Relaxed structures from a DFT study of an N vacancy near the interface of Si4O5N2 on Si(001)

They can include metastable forms and reference structures, such as a clean host or a free molecule. Learned potentials proposed many of the starting structures, and made any amorphous part.

A periodic cell (H6N21O54Si154, charge -1), relaxed in HSE06:
235
Lattice="11.5491 0 0 0 11.5491 0 -0.5436 -0.5228 28.8671" pbc="T T T"
O 10.919 7.25 0.154
O 0.39 11.328 0.321
O 3.299 11.296 0.339
Si 10.297 11.395 0.51
Si 2.199 3.529 0.609
Si 9.302 3.806 0.551
O 5.137 6.011 0.598
Si 4.943 11.229 0.612
Si 4.57 7.522 0.667
Si 5.174 3.263 0.788
Si 9.477 7.418 0.986
Si 2.271 7.566 1.03
Si 1.843 11.329 1.129
Si 9.569 1.768 1.82
O 5.549 8.052 1.856
Si 5.457 5.206 2.027
Si 1.802 5.492 2.014
Si 9.559 9.549 1.961
Si 5.482 1.445 2.115
Si 1.845 1.816 2.22
Si 9.379 5.487 2.214
Si 5.535 9.647 2.284
Si 1.818 9.403 2.39
Si 7.581 1.704 3.255
Si 11.363 1.846 3.411
Si 11.406 5.535 3.417
Si 7.387 5.578 3.405
Si 7.62 9.631 3.386
Si 3.648 5.541 3.506
Si 11.338 9.437 3.521
Si 3.703 1.711 3.622
Si 3.694 9.553 3.742
Si 7.498 3.631 4.732
Si 7.499 7.587 4.698
Si 7.585 -0.082 4.812
Si 11.359 7.475 4.809
Si 11.368 11.435 4.783
Si 3.705 3.669 4.915
Si 11.383 3.688 4.86
Si 3.702 7.497 4.873
Si 3.647 11.438 5.051
Si 9.409 7.516 6.133
Si 1.752 3.672 6.237
Si 5.65 3.66 6.219
Si 9.417 3.688 6.161
Si 1.739 7.521 6.186
Si 5.646 7.542 6.186
Si 5.663 11.415 6.223
Si 9.479 11.435 6.189
Si 1.673 11.426 6.254
Si 9.423 5.617 7.54
Si 1.716 9.465 7.535
Si 9.448 9.469 7.505
Si 1.73 1.772 7.614
Si 5.633 1.756 7.599
Si 9.458 1.784 7.572
Si 1.752 5.618 7.58
Si 5.656 5.616 7.557
Si 5.624 9.471 7.556
Si 3.685 1.748 8.925
Si 3.705 5.629 8.92
Si 11.36 5.625 8.925
Si 3.655 9.491 8.877
Si 7.548 9.484 8.915
Si 11.362 9.483 8.9
Si 7.544 1.754 8.95
Si 11.37 1.776 8.959
Si 7.542 5.624 8.956
Si -0.167 -0.162 10.313
Si 3.666 -0.169 10.293
Si 7.537 -0.164 10.33
Si -0.166 3.693 10.297
Si 3.692 3.675 10.266
Si 7.533 3.678 10.285
Si -0.168 7.585 10.266
Si 3.669 7.592 10.262
Si 7.545 7.579 10.289
Si 9.451 3.642 11.627
Si 1.778 3.662 11.643
Si 5.606 3.686 11.633
Si 9.481 7.607 11.637
Si 5.595 7.663 11.618
Si 1.767 -0.165 11.695
Si 5.575 -0.157 11.671
Si 9.472 -0.15 11.694
Si 1.747 7.562 11.653
Si 9.502 5.613 12.851
Si 5.545 5.696 12.853
Si 5.577 1.766 13.026
Si 1.751 5.595 12.968
Si 1.753 1.764 13.073
Si 9.462 1.765 13.076
Si 1.809 9.463 13.079
Si 5.628 9.529 13.122
Si 9.47 9.498 13.084
Si 7.531 5.778 14.038
Si -0.206 5.428 14.28
Si 3.691 5.69 14.305
Si 7.494 1.735 14.395
Si 3.685 1.813 14.443
Si -0.133 9.425 14.419
Si -0.166 1.723 14.476
Si 3.712 9.466 14.527
Si 7.579 9.651 14.518
Si 7.355 3.874 15.3
Si -0.118 7.361 15.545
Si 7.538 7.562 15.566
Si 3.609 3.824 15.729
Si -0.136 -0.229 15.836
Si 3.754 -0.102 15.821
Si -0.26 3.619 15.902
Si 3.739 7.484 15.877
Si 7.639 0.005 16.074
Si 9.048 3.876 16.824
Si 5.613 4.492 16.752
Si 9.476 7.107 16.78
Si 1.696 6.868 16.946
H 1.755 1.704 17.013
Si 5.801 6.842 16.95
Si 1.791 0.206 17.067
Si 1.749 4.354 17.125
Si 5.587 -0.012 17.326
N 9.295 5.464 17.441
Si 9.725 0.021 17.489
O 8.256 2.801 17.849
O 1.356 7.839 18.23
O 5.345 10.156 18.248
N 5.602 1.385 18.345
O 5.978 4.016 18.288
N 9.724 7.704 18.405
O 10.348 1.171 18.516
O 6.331 7.056 18.493
O 9.47 10.314 18.479
Si 6.795 2.647 18.616
O 2.101 3.699 18.595
Si 9.706 6.08 18.967
Si 1.893 -0.025 19.424
Si 9.357 9.012 19.429
O 11.139 5.501 19.469
O 3.409 8.66 19.516
Si 4.421 9.931 19.592
Si 1.81 8.385 19.679
N 3.571 -0.125 19.753
Si 4.664 1.227 19.944
Si 7.15 7.183 19.898
Si 10.933 1.375 20.048
N 1.134 1.527 20.016
N 1.197 9.999 20.049
Si 2.097 3.052 20.108
N 8.497 6.038 20.143
N 7.776 8.808 20.053
O 7.153 2.529 20.17
N 3.685 2.546 20.654
O 1.375 7.122 20.682
O 10.369 9.055 20.743
Si 0.477 5.716 20.82
O 10.653 0.021 20.877
O 10.122 2.502 20.879
H 6.152 6.917 20.933
O 5.356 9.607 20.862
O 1.398 4.334 20.97
O 7.213 -0.127 21.061
Si 6.941 9.855 21.155
Si -0.096 10.205 21.16
Si 6.588 1.464 21.342
Si 9.03 5.681 21.728
N 10.774 5.893 22.027
Si 4.622 2.714 22.217
Si 9.163 2.656 22.22
O 8.663 4.194 22.195
O 7.859 1.758 22.421
H 4.4 4.144 22.61
O 8.116 6.71 22.585
O 7.289 9.278 22.651
O 0.508 10.339 22.663
Si 7.22 7.817 23.325
O 5.639 7.404 23.376
O 3.917 1.891 23.495
O 10.1 2.383 23.523
H 1.315 4.781 23.688
Si 10.963 6.152 23.716
O 10.793 7.729 24.094
Si 0.995 10.869 24.136
O 2.505 -0.112 24.279
H 7.084 4.364 24.329
N 0.858 5.441 24.301
O 3.226 8.062 24.342
O 9.654 5.525 24.459
O 0.04 0.53 24.612
Si 4.707 7.489 24.69
Si 3.598 0.994 24.782
Si 10.456 1.639 24.898
N 7.819 7.733 24.933
N 0.877 9.467 25.121
N 7.117 4.937 25.161
Si 8.385 6.078 25.302
O 4.899 0.207 25.375
O 4.609 6.011 25.384
Si 10.91 8.737 25.358
Si 2.189 8.474 25.538
O 9.784 9.883 25.474
O 9.205 0.889 25.611
N 5.367 8.596 25.832
O 10.973 2.76 25.942
Si 1.349 5.518 25.947
O 3.072 1.925 26.026
Si 7.048 8.81 26.045
N 7.264 10.527 26.039
Si 5.745 5.125 26.157
O 1.81 7.045 26.213
Si 8.891 10.995 26.257
O 2.472 4.431 26.366
Si 5.901 -0.109 26.618
O 10.902 7.892 26.735
O 2.944 9.338 26.663
N 5.103 3.652 26.771
Si 3.408 3.236 26.941
N 8.876 6.146 26.93
N 0.002 5.223 26.99
Si 4.44 9.079 27.175
O 6.449 1.271 27.271
Si -0.413 3.582 27.311
O 6.306 5.994 27.424
Si 10.466 6.484 27.413
O 7.439 8.355 27.562
Si 6.067 2.724 27.902
Si 7.633 6.772 27.934
N 5.079 10.523 27.87
O 9.212 10.998 27.855
O 0.696 2.803 28.183
O 4.373 7.885 28.246
O 9.876 3.565 28.295
O 7.422 3.382 28.486
H 1.213 7.282 28.54
N 3.182 2.941 28.671

A periodic cell (H12N43O108Si308, charge +1), relaxed in HSE06:
471
Lattice="11.5491 11.5491 0 -11.5491 11.5491 0 -0.5436 -0.5228 28.8671" pbc="T T T"
O -0.639 7.285 0.164
O -0.636 18.838 0.163
O -11.161 11.35 0.323
O -8.254 11.312 0.338
O 3.299 11.314 0.343
O 0.386 11.35 0.325
Si -1.254 11.417 0.53
Si 10.296 11.419 0.512
Si 2.202 3.544 0.629
Si -2.254 3.833 0.571
O 5.126 6.025 0.598
Si 4.94 11.248 0.633
Si -6.612 11.254 0.624
Si -2.255 15.377 0.568
O 5.153 17.584 0.606
Si -6.98 7.541 0.673
Si 4.566 7.54 0.669
Si 2.191 15.113 0.654
Si -6.379 14.827 0.795
Si 5.18 14.842 0.825
Si -2.079 7.444 1.006
Si 2.269 7.584 1.038
Si -2.077 18.997 1.003
Si 2.27 19.128 1.041
Si -9.709 11.345 1.135
Si 1.841 11.348 1.136
O -5.987 8.081 1.843
O 5.558 8.069 1.846
Si -1.985 13.337 1.832
Si 9.563 13.337 1.823
Si 1.803 5.51 2.023
Si -1.995 9.572 1.978
Si 9.552 9.577 1.971
Si -6.1 16.774 2.031
Si 5.466 16.789 2.046
Si 1.79 17.067 2.041
Si -6.068 13.014 2.126
Si 5.481 13.012 2.133
Si -2.17 5.511 2.229
Si -9.704 13.377 2.232
Si 1.841 13.378 2.236
Si -2.179 17.06 2.223
Si -6.013 9.669 2.291
Si 5.534 9.658 2.296
Si 1.813 9.421 2.395
Si 1.813 20.968 2.394
Si -3.971 13.268 3.266
Si 7.581 13.267 3.266
Si -0.189 1.859 3.414
Si -0.142 5.549 3.426
Si -4.157 5.599 3.424
Si -3.934 9.649 3.399
Si 7.615 9.646 3.397
Si -0.19 13.408 3.422
Si -4.169 17.141 3.412
Si -0.156 17.101 3.433
Si 3.645 5.553 3.514
Si -0.211 9.45 3.53
Si 3.647 17.107 3.516
Si -0.214 21 3.525
Si -7.849 13.272 3.632
Si 3.699 13.272 3.635
Si -7.859 9.565 3.744
Si 3.689 9.561 3.747
Si -4.05 7.605 4.71
Si 7.495 7.599 4.705
Si -4.054 15.194 4.738
Si 7.498 15.193 4.74
Si -0.19 7.488 4.816
Si -0.184 11.446 4.791
Si 11.365 11.447 4.787
Si -3.967 11.482 4.824
Si 7.582 11.48 4.822
Si -0.197 19.041 4.818
Si -0.17 3.699 4.864
Si 3.698 7.508 4.88
Si -7.849 15.23 4.922
Si -0.172 15.25 4.869
Si 3.701 15.231 4.923
Si 3.698 19.061 4.88
Si -7.905 11.447 5.054
Si 3.644 11.445 5.056
Si -2.139 7.526 6.139
Si -2.146 19.074 6.139
Si -2.133 3.695 6.166
Si 1.747 3.679 6.241
Si 1.737 7.529 6.192
Si -5.908 7.552 6.189
Si 5.641 7.551 6.188
Si -5.891 11.424 6.226
Si -2.071 11.442 6.196
Si 5.66 11.423 6.226
Si 9.478 11.441 6.194
Si -5.904 15.218 6.221
Si -2.137 15.244 6.167
Si 1.748 15.23 6.242
Si 5.646 15.217 6.221
Si 1.734 19.079 6.189
Si -9.88 11.433 6.255
Si 1.67 11.432 6.258
Si -2.126 5.625 7.544
Si -2.099 9.475 7.511
Si 1.714 9.472 7.538
Si 9.445 9.475 7.51
Si -2.13 17.173 7.544
Si 1.709 21.021 7.537
Si 1.724 1.777 7.616
Si -5.898 5.623 7.555
Si 1.748 5.624 7.582
Si -5.929 9.48 7.554
Si 5.621 9.478 7.555
Si -5.922 13.313 7.598
Si -2.094 13.339 7.576
Si 1.726 13.327 7.617
Si 5.629 13.312 7.599
Si 9.456 13.338 7.575
Si -5.899 17.172 7.557
Si 1.747 17.175 7.582
Si -0.191 5.629 8.929
Si 3.701 5.63 8.919
Si -7.899 9.495 8.869
Si -4.006 9.487 8.909
Si -0.186 9.483 8.907
Si 3.654 9.495 8.873
Si 7.543 9.488 8.913
Si -7.87 13.3 8.922
Si -4.011 13.306 8.947
Si 3.683 13.299 8.923
Si 7.54 13.305 8.948
Si -0.194 17.177 8.928
Si 3.702 17.18 8.916
Si -0.191 21.032 8.905
Si -0.184 1.776 8.963
Si -4.011 5.627 8.95
Si -0.182 13.327 8.963
Si -4.013 17.177 8.953
Si -0.175 -0.164 10.317
Si -4.019 3.679 10.278
Si -0.169 3.694 10.297
Si -7.886 7.596 10.251
Si -4.011 7.58 10.279
Si -0.166 7.585 10.276
Si 3.665 7.595 10.255
Si 7.536 7.581 10.284
Si -7.89 11.379 10.284
Si -4.02 11.386 10.32
Si -0.167 11.387 10.315
Si 3.668 11.38 10.288
Si 7.531 11.387 10.327
Si -7.862 15.224 10.262
Si -4.023 15.229 10.279
Si -0.171 15.244 10.299
Si 3.691 15.226 10.259
Si -0.174 19.132 10.273
Si -2.103 3.643 11.62
Si 1.776 3.659 11.639
Si -2.081 7.606 11.628
Si -5.962 7.659 11.603
Si 5.587 7.661 11.609
Si -5.948 15.231 11.627
Si -2.109 15.194 11.622
Si 1.78 15.211 11.634
Si 5.605 15.232 11.624
Si 1.75 19.105 11.648
Si -2.083 19.155 11.635
Si 1.757 7.556 11.658
Si -9.785 11.378 11.69
Si -5.982 11.387 11.657
Si -2.088 11.394 11.682
Si 1.774 11.378 11.69
Si 5.574 11.39 11.669
Si 9.46 11.392 11.694
Si -2.056 5.614 12.842
Si -6.005 5.693 12.836
Si 5.54 5.693 12.84
Si -2.064 17.163 12.849
Si 1.768 5.584 12.971
Si -5.984 13.304 13.014
Si 5.576 13.313 13.02
Si 1.767 17.139 12.962
Si -2.096 1.764 13.065
Si 1.749 1.757 13.063
Si -9.751 9.455 13.074
Si -5.933 9.523 13.104
Si -2.093 9.495 13.072
Si 1.816 9.459 13.082
Si 5.624 9.522 13.115
Si 9.453 9.491 13.088
Si -2.104 13.308 13.058
Si 1.764 13.31 13.056
Si -4.029 5.774 14.026
Si -4.038 17.322 14.036
Si -0.2 16.997 14.248
Si -0.202 5.445 14.253
Si 3.712 5.659 14.316
Si 3.71 17.219 14.304
Si -0.142 9.418 14.393
Si -4.074 13.268 14.382
Si -0.17 13.268 14.426
Si 7.49 13.288 14.389
Si -7.871 13.361 14.438
Si 3.689 13.367 14.439
Si -0.145 20.966 14.411
Si -0.174 1.716 14.453
Si -7.84 9.44 14.511
Si 3.726 9.451 14.533
Si -3.992 9.623 14.504
Si 7.559 9.619 14.527
Si -4.208 3.878 15.296
Si -4.225 15.406 15.282
Si -0.114 7.368 15.535
Si -0.115 18.911 15.547
Si -4.016 7.544 15.568
Si -4.023 19.08 15.595
Si -0.256 3.628 15.842
Si 3.63 3.798 15.764
Si -11.718 11.316 15.822
Si -0.163 11.323 15.785
Si -7.833 11.429 15.795
Si 3.749 11.449 15.814
Si -0.249 15.17 15.822
Si 3.631 15.365 15.753
Si -7.797 7.465 15.867
Si 3.754 7.455 15.876
Si -3.938 11.523 16.061
Si 7.629 11.545 16.059
Si -2.471 15.402 16.719
Si -2.469 3.891 16.76
Si -2.066 7.102 16.763
Si -5.903 15.947 16.845
Si 5.639 16.018 16.817
Si -2.066 18.61 16.773
Si 1.702 6.88 16.929
Si 1.71 18.421 16.931
Si -5.746 6.826 16.962
Si 5.789 6.759 16.964
Si -9.788 11.739 17.048
Si 1.761 11.746 17.011
H 1.739 13.245 17.007
Si 1.717 4.374 17.066
H -9.794 13.238 17.053
Si 1.715 15.921 17.06
Si -6.02 11.445 17.302
Si 5.588 11.522 17.315
N -2.257 5.46 17.436
Si -1.842 11.55 17.441
N -2.27 16.958 17.422
Si 9.69 11.518 17.477
O -3.246 14.251 17.704
O -3.231 2.774 17.772
O 1.395 7.838 18.236
O -6.294 10.086 18.241
O 5.379 10.131 18.221
O 1.444 19.377 18.251
N -1.817 7.694 18.398
N -5.984 12.824 18.446
N 5.655 12.913 18.421
O -5.468 15.38 18.388
O 6.062 15.513 18.357
N -1.805 19.171 18.412
O -1.267 1.12 18.533
O 6.273 6.948 18.524
O -5.227 7.09 18.509
O 9.467 10.237 18.451
O -2.051 10.307 18.465
O -1.257 12.705 18.491
Si -4.622 13.999 18.538
O 2.006 3.708 18.56
Si 6.917 14.154 18.599
O 1.984 15.266 18.551
Si -1.858 6.074 18.959
Si -1.872 17.548 18.956
Si 1.866 11.511 19.346
Si -2.144 9.006 19.41
Si -9.727 11.492 19.395
Si -2.187 20.486 19.404
O -0.431 5.503 19.482
O -0.443 16.987 19.472
O 3.428 8.69 19.565
Si -7.153 9.929 19.626
Si 4.441 9.962 19.557
N 3.575 11.466 19.608
Si 1.825 8.391 19.685
O -8.138 8.654 19.71
Si 1.794 19.904 19.727
N -8.025 11.432 19.777
Si -7.083 12.837 19.788
Si 4.552 12.891 19.788
Si -4.396 7.214 19.897
N 1.067 13.039 19.948
O -3.978 13.408 19.915
Si -4.42 18.612 19.896
Si -0.668 1.342 20.042
N 1.075 1.508 19.989
Si 1.93 3.068 20.043
N 7.781 8.668 20.006
N -3.744 8.853 20.03
N -10.388 9.98 20.049
N 1.203 10.01 20.044
Si -0.651 12.882 20.001
Si 1.934 14.597 20.029
N -3.067 6.058 20.147
O 7.435 13.842 20.089
N -3.085 17.463 20.136
N -7.997 14.112 20.566
N 3.492 14.086 20.573
O 1.374 7.128 20.689
O -1.153 9.047 20.744
O 1.308 18.645 20.707
O -1.209 20.581 20.745
Si 0.447 5.745 20.83
O 5.412 9.725 20.825
Si 0.413 17.234 20.831
O -1.384 2.516 20.902
H 6.133 6.849 20.95
H -5.398 7.015 20.945
O -6.12 9.836 20.864
O 7.57 11.241 20.863
O -0.964 11.548 20.863
O 10.614 11.557 20.896
O -1.37 14.047 20.882
O 1.345 4.329 20.971
O 1.314 15.842 20.971
Si 7.013 9.738 21.085
Si -4.517 9.909 21.137
Si -4.345 12.391 21.13
Si -0.084 10.218 21.166
Si 7.06 12.74 21.237
Si -0.135 21.736 21.166
N 5.381 12.732 21.332
O -6.052 12.849 21.254
Si -2.535 5.713 21.739
Si -2.571 17.146 21.741
N -0.796 5.916 22.038
Si -7.078 14.04 22.044
N -0.839 17.377 22.043
H 2.925 12.071 22.081
Si 3.894 13.169 22.071
O -2.906 4.203 22.181
Si -2.291 14.167 22.227
O -2.98 15.624 22.171
Si -2.295 2.711 22.257
O -3.49 13.035 22.331
H -6.295 15.247 22.311
O 7.994 13.25 22.451
O -3.451 6.763 22.566
O 7.317 9.226 22.601
O -4.201 9.363 22.641
O -3.501 18.173 22.579
O -11.057 10.348 22.653
O 0.533 10.414 22.659
Si 7.207 7.782 23.323
Si -4.314 7.882 23.334
O 5.617 7.417 23.372
O -5.903 7.514 23.359
O -7.594 13.428 23.424
O -1.386 2.472 23.564
O 3.965 13.6 23.64
O -1.44 13.964 23.567
Si -0.598 6.193 23.73
H 1.241 16.27 23.732
Si -0.616 17.691 23.729
H 1.094 4.625 23.799
O -0.749 7.769 24.096
Si -10.568 10.882 24.125
O -0.769 19.272 24.09
Si 1.003 10.911 24.162
O -9.049 11.473 24.226
H -4.468 4.392 24.341
N 0.842 5.464 24.304
O -8.321 8.099 24.327
O 3.222 8.095 24.339
N 0.836 16.994 24.308
O -1.927 5.566 24.436
O 2.501 11.517 24.36
H -4.464 15.912 24.368
O -1.935 17.062 24.451
O 0.054 0.564 24.595
O 0.034 12.111 24.625
Si -6.838 7.536 24.685
Si 4.698 7.517 24.7
Si -7.96 12.542 24.784
Si -1.068 1.672 24.932
N -3.727 7.778 24.935
Si 3.586 12.604 24.912
N -3.735 19.29 24.922
Si -1.085 13.214 24.956
N 0.88 9.501 25.119
N 0.87 21.034 25.101
N -4.438 4.97 25.167
N -4.449 16.505 25.182
O -6.927 6.043 25.345
Si -3.175 6.112 25.317
O -6.645 11.787 25.348
Si -3.176 17.638 25.325
Si -0.649 20.298 25.349
O 4.598 6.034 25.385
Si -0.639 8.773 25.371
O 9.78 9.904 25.448
O 4.903 11.813 25.422
Si -9.362 8.5 25.525
Si 2.19 8.505 25.541
O -1.763 9.922 25.476
O -2.354 12.468 25.626
O 9.216 12.459 25.592
N -6.186 8.629 25.838
N 5.368 8.624 25.83
O -0.551 2.782 25.973
Si 1.332 5.546 25.959
Si 7.049 8.835 26.038
N -4.29 10.559 26.034
N 7.266 10.557 26.034
O -8.479 13.538 25.952
O -0.566 14.341 25.975
Si 1.338 17.096 25.958
Si -4.508 8.842 26.061
O 3.044 13.522 26.124
Si -5.812 5.159 26.163
O 1.792 7.074 26.193
Si -5.82 16.705 26.18
O 1.799 18.625 26.19
Si -2.663 11.018 26.279
Si 8.897 11.015 26.253
O 2.456 4.454 26.363
O 2.476 16.031 26.385
O -8.611 9.379 26.64
Si -5.654 11.464 26.625
O -0.649 7.921 26.737
O 2.949 9.367 26.662
Si 5.917 11.469 26.659
O -0.654 19.467 26.728
N -6.458 15.227 26.775
N 5.097 15.242 26.797
N -2.678 6.184 26.936
Si -8.149 14.818 26.948
N -2.676 17.72 26.941
N -0.005 5.252 27.009
Si 3.403 14.854 27.013
N -0.004 16.805 27.003
Si -7.125 9.106 27.181
Si 4.444 9.102 27.185
O -5.116 12.855 27.249
Si -0.414 3.613 27.347
O 6.461 12.855 27.298
Si -0.407 15.168 27.35
O -5.252 6.048 27.412
Si -1.088 6.517 27.43
O -5.249 17.579 27.431
Si -1.087 18.066 27.429
O -4.108 8.391 27.571
O 7.447 8.382 27.55
O 9.226 11.02 27.843
N 5.087 10.54 27.887
N -6.486 10.555 27.865
O -2.345 11.018 27.869
Si -5.487 14.299 27.913
Si 6.065 14.308 27.931
Si -3.918 18.352 27.949
Si -3.92 6.804 27.95
O 0.693 2.826 28.205
O -7.207 7.907 28.24
O 4.365 7.895 28.238
O 0.71 14.393 28.206
O -1.686 3.593 28.304
O -1.674 15.144 28.317
O -4.132 3.431 28.501
H 1.213 7.294 28.544
O -4.124 14.95 28.479
H 1.219 18.835 28.546
N -8.372 14.491 28.662
N 3.181 14.551 28.725
